Relaxed point defects in Si15O8N14 (Cc)

Each is one defect in a periodic cell, named by the atoms that it adds and removes. Nearby atoms may have rearranged, and its site needn't be the most stable one. Unless it was free, the lattice is the bulk crystal's, which may come from another functional.

One N vacancy (N111O64Si120, net moment 1 μB), relaxed in r2SCAN:
295
Lattice="0 11.009 0 0.0245 -16.5135 9.7211 33.0497 -2.7522 0.1411" pbc="T T T"
N 30.128 -3.362 0.693
N 16.802 -0.683 0.744
N 20.677 -0.68 0.724
N 25.677 -0.682 0.701
N 29.567 -0.626 0.694
N 16.243 2.069 0.747
N 21.246 2.071 0.721
N 25.112 2.072 0.702
N 16.801 4.821 0.744
N 20.683 4.824 0.723
N 25.69 4.828 0.704
N 29.531 4.89 0.73
N 16.243 7.574 0.747
N 21.245 7.576 0.72
N 25.089 7.575 0.704
N 2.955 -0.695 0.771
N 7.907 -0.691 0.787
N 11.8 -0.688 0.771
N 3.436 2.068 0.78
N 7.353 2.059 0.79
N 12.357 2.063 0.768
N 30.081 2.171 0.793
N 2.909 4.813 0.787
N 7.911 4.811 0.788
N 11.804 4.816 0.77
N 3.419 7.564 0.783
N 7.374 7.565 0.789
N 12.359 7.568 0.768
Si 32.675 -0.952 1.116
O 23.176 -1.576 1.226
O 18.743 1.162 1.242
O 27.602 1.173 1.21
O 23.184 3.921 1.22
Si 32.589 4.605 1.239
O 18.744 6.663 1.242
O 27.594 6.748 1.177
O 5.414 -1.648 1.313
O 14.301 -1.598 1.265
O 0.953 0.947 1.299
O 9.855 1.146 1.289
O 5.407 3.885 1.301
O 14.302 3.904 1.267
O 9.862 6.645 1.291
Si 29.165 -4.587 1.434
O 0.901 6.513 1.361
Si 3.835 -1.947 1.54
Si 6.993 -1.94 1.548
Si 12.732 -1.929 1.522
Si 15.875 -1.925 1.503
Si 21.609 -1.919 1.476
Si 24.746 -1.919 1.46
Si 30.543 -1.859 1.452
Si 2.551 0.793 1.534
Si 8.284 0.819 1.542
Si 11.43 0.822 1.527
Si 17.174 0.829 1.498
Si 20.316 0.832 1.48
Si 26.037 0.83 1.457
Si 29.174 0.872 1.472
Si 3.83 3.572 1.539
Si 6.983 3.569 1.545
Si 12.732 3.574 1.522
Si 15.876 3.58 1.504
Si 21.615 3.584 1.475
Si 24.757 3.586 1.458
Si 2.503 6.311 1.547
Si 8.291 6.32 1.544
Si 11.436 6.325 1.527
Si 17.174 6.333 1.498
Si 20.318 6.335 1.479
Si 26.043 6.349 1.45
Si 30.415 3.671 1.72
O 32.711 -4.975 2.024
O 32.738 0.406 2.027
N 25.697 -4.821 3.131
N 29.496 -4.702 3.123
N 25.129 -2.07 3.134
N 30.181 -2.014 3.145
N 25.682 0.68 3.134
N 29.53 0.708 3.144
N 25.129 3.434 3.132
N 2.931 -4.824 3.21
N 7.916 -4.831 3.218
N 11.809 -4.828 3.201
N 16.808 -4.822 3.174
N 20.693 -4.82 3.153
N 3.435 -2.081 3.21
N 7.37 -2.078 3.22
N 12.365 -2.075 3.198
N 16.249 -2.07 3.177
N 21.247 -2.068 3.152
N 2.947 0.677 3.199
N 7.916 0.674 3.218
N 11.807 0.678 3.2
N 16.808 0.683 3.174
N 20.688 0.685 3.154
N 3.454 3.427 3.212
N 7.362 3.427 3.218
N 12.363 3.43 3.198
N 16.25 3.434 3.177
N 21.248 3.438 3.15
O 27.641 -6.69 3.595
Si 32.657 -4.528 3.588
O 27.632 -1.174 3.64
Si 32.745 0.798 3.605
O 23.188 1.597 3.649
O 9.863 -6.665 3.719
O 18.75 -6.659 3.674
O 5.418 -3.891 3.733
O 14.308 -3.911 3.697
O 23.194 -3.91 3.654
O 9.867 -1.159 3.717
O 18.75 -1.156 3.676
O 5.418 1.607 3.75
O 14.308 1.594 3.695
Si 29.209 -6.284 3.767
O 0.952 -0.969 3.813
O 0.964 4.487 3.779
Si 17.18 -6.333 3.929
Si 20.324 -6.33 3.91
Si 26.07 -6.338 3.877
Si 15.881 -3.581 3.934
Si 21.623 -3.579 3.906
Si 24.768 -3.581 3.892
Si 30.539 -3.54 3.893
Si 17.179 -0.829 3.929
Si 20.323 -0.826 3.911
Si 26.06 -0.83 3.888
Si 29.193 -0.813 3.9
Si 30.68 1.804 3.872
Si 15.881 1.923 3.934
Si 21.618 1.927 3.905
Si 24.76 1.924 3.891
Si 2.56 -6.32 3.978
Si 8.291 -6.341 3.972
Si 11.437 -6.338 3.957
Si 3.84 -3.581 3.969
Si 6.995 -3.586 3.976
Si 12.738 -3.586 3.953
Si 2.557 -0.81 3.977
Si 8.296 -0.835 3.972
Si 11.44 -0.833 3.957
Si 3.841 1.922 3.97
Si 6.995 1.918 3.978
Si 12.738 1.919 3.952
O 32.664 -5.936 4.43
O 32.87 -0.584 4.463
N 30.181 -8.907 5.531
N 29.603 -6.155 5.475
N 29.572 -11.658 5.572
N 7.378 -8.951 5.649
N 3.432 -8.943 5.638
N 12.372 -8.946 5.628
N 16.255 -8.94 5.607
N 21.255 -8.935 5.582
N 25.133 -8.937 5.564
N 2.951 -6.192 5.643
N 7.921 -6.198 5.648
N 11.811 -6.194 5.631
N 16.812 -6.188 5.605
N 20.699 -6.183 5.583
N 25.711 -6.188 5.556
N 3.462 -3.442 5.643
N 7.373 -3.447 5.648
N 12.369 -3.442 5.628
N 16.256 -3.435 5.607
N 21.256 -3.431 5.582
N 25.146 -3.432 5.565
N 30.148 -3.385 5.574
N 2.974 -0.69 5.635
N 7.93 -0.694 5.649
N 11.814 -0.689 5.63
N 16.811 -0.683 5.605
N 20.702 -0.679 5.584
N 25.707 -0.677 5.566
Si 32.698 -11.998 6.036
Si 32.663 -6.405 5.997
O 18.756 -9.853 6.099
O 27.64 -9.807 6.054
O 14.313 -7.103 6.127
O 23.201 -7.091 6.08
O 18.756 -4.347 6.102
O 27.648 -4.344 6.056
O 14.313 -1.601 6.125
O 23.204 -1.594 6.08
O 9.874 -9.862 6.15
O 5.425 -7.144 6.164
O 0.961 -4.478 6.182
O 9.869 -4.361 6.152
O 5.434 -1.628 6.178
Si 30.546 -12.891 6.343
Si 20.329 -10.177 6.34
Si 26.075 -10.169 6.316
O 0.961 -10.085 6.297
Si 29.211 -10.136 6.311
Si 21.631 -7.423 6.336
Si 24.774 -7.423 6.317
Si 30.556 -7.385 6.278
Si 20.33 -4.673 6.34
Si 26.079 -4.674 6.313
Si 29.224 -4.651 6.298
Si 21.632 -1.92 6.336
Si 24.778 -1.919 6.322
Si 2.57 -10.22 6.418
Si 8.304 -10.192 6.403
Si 11.447 -10.187 6.387
Si 17.186 -10.181 6.359
Si 3.847 -7.446 6.402
Si 7.003 -7.444 6.407
Si 12.743 -7.434 6.383
Si 15.887 -7.429 6.364
Si 2.553 -4.697 6.403
Si 8.298 -4.689 6.403
Si 11.444 -4.683 6.388
Si 17.186 -4.676 6.359
Si 3.858 -1.941 6.404
Si 7.009 -1.938 6.409
Si 12.743 -1.93 6.382
Si 15.887 -1.925 6.364
O 32.692 -10.607 6.901
O 32.661 -5.019 6.875
N 29.574 -15.799 7.99
N 16.26 -13.079 8.038
N 21.264 -13.074 8.012
N 25.149 -13.074 7.996
N 30.164 -13.054 8.027
N 16.821 -10.326 8.035
N 20.699 -10.323 8.015
N 25.708 -10.32 7.993
N 29.559 -10.296 7.993
N 16.26 -7.574 8.038
N 21.261 -7.569 8.011
N 25.148 -7.571 7.991
N 30.159 -7.551 7.968
N 16.819 -4.821 8.035
N 20.702 -4.818 8.015
N 25.708 -4.82 7.99
N 3.451 -13.094 8.072
N 7.383 -13.09 8.081
N 12.377 -13.084 8.058
N 2.984 -10.346 8.076
N 7.932 -10.336 8.078
N 11.821 -10.332 8.061
N 3.466 -7.592 8.072
N 7.382 -7.583 8.079
N 12.375 -7.579 8.059
N 2.937 -4.835 8.072
N 7.925 -4.831 8.078
N 11.82 -4.828 8.061
Si 32.655 -15.565 8.443
O 23.205 -14.915 8.501
O 18.762 -12.167 8.532
O 27.651 -12.167 8.5
Si 32.646 -10.118 8.461
O 23.2 -9.411 8.492
O 18.761 -6.66 8.529
O 27.651 -6.663 8.503
O 5.425 -14.906 8.595
O 14.32 -14.921 8.557
O 9.879 -12.169 8.582
O 0.959 -11.997 8.624
O 5.44 -9.397 8.618
O 14.321 -9.416 8.557
O 9.876 -6.662 8.581
O 0.965 -6.573 8.648
Si 24.777 -14.587 8.746
Si 26.083 -11.833 8.748
Si 24.77 -9.082 8.745
Si 30.552 -9.067 8.735
Si 26.078 -6.332 8.748
Si 29.22 -6.31 8.74
Si 3.847 -14.597 8.83
Si 7.002 -14.597 8.837
Si 12.749 -14.595 8.813
Si 15.893 -14.59 8.794
Si 21.635 -14.586 8.765
Si 30.533 -14.554 8.818
Si 2.556 -11.829 8.837
Si 8.308 -11.846 8.835
Si 11.453 -11.842 8.818
Si 17.192 -11.838 8.789
Si 20.334 -11.835 8.77
Si 29.217 -11.813 8.778
Si 3.862 -9.092 8.84
Si 7.016 -9.09 8.84
Si 12.75 -9.09 8.813
Si 15.894 -9.086 8.794
Si 21.632 -9.081 8.763
Si 2.558 -6.337 8.834
Si 8.304 -6.339 8.833
Si 11.45 -6.338 8.818
Si 17.191 -6.333 8.789
Si 20.333 -6.329 8.77
O 32.714 -16.968 9.288
O 32.576 -11.481 9.377
